Relaxed point defects in MoNiPd (Pmmn)

Each is one defect in a periodic cell, named by the atoms that it adds and removes. Nearby atoms may have rearranged, and its site needn't be the most stable one. Unless it was free, the lattice is the bulk crystal's, which may come from another functional.

One Ni vacancy (Mo16Ni15Pd16), relaxed in r2SCAN:
47
Lattice="5.3665 7.5803 0 5.3665 -7.5803 0 -5.3665 0 -7.9568" pbc="T T T"
Ni -0.667 -4.737 -7.368
Ni 2.009 -4.737 -7.368
Ni -0.674 -0.954 -7.378
Ni 2.015 -0.954 -7.378
Ni -3.358 -0.949 -7.368
Ni 4.699 -0.949 -7.368
Ni -0.674 2.849 -7.378
Ni 2.015 2.849 -7.378
Mo 0.671 0.948 -6.288
Mo 0.671 -6.633 -6.122
Mo -2.012 -2.843 -6.111
Mo 0.671 -2.841 -6.106
Mo 3.354 -2.843 -6.111
Mo -1.992 0.948 -6.116
Mo 3.333 0.948 -6.116
Mo 0.671 4.736 -6.106
Pd 2.015 -4.743 -4.724
Pd -0.668 -0.937 -4.738
Pd 2.01 -0.937 -4.738
Pd 4.693 -0.942 -4.724
Pd -0.668 2.832 -4.738
Pd 2.01 2.832 -4.738
Pd 4.693 2.837 -4.724
Pd 2.015 6.638 -4.724
Pd 0.671 0.948 -3.262
Pd 3.353 -6.633 -3.21
Pd 0.671 -2.85 -3.234
Pd 3.354 -2.843 -3.212
Pd 6.037 -2.835 -3.234
Pd 3.355 0.948 -3.21
Pd 6.037 0.948 -3.202
Pd 3.354 4.738 -3.212
Mo 4.728 -4.735 -1.845
Mo 1.98 -0.951 -1.845
Mo 4.731 -0.929 -1.823
Mo 7.344 -0.929 -1.823
Mo 1.98 2.846 -1.845
Mo 4.731 2.824 -1.823
Mo 7.344 2.824 -1.823
Mo 4.728 6.63 -1.845
Ni 3.354 -2.843 -0.588
Ni 6.037 -2.836 -0.585
Ni 0.671 0.948 -0.598
Ni 3.36 0.948 -0.577
Ni 8.715 0.948 -0.577
Ni 3.354 4.738 -0.588
Ni 6.037 4.731 -0.585
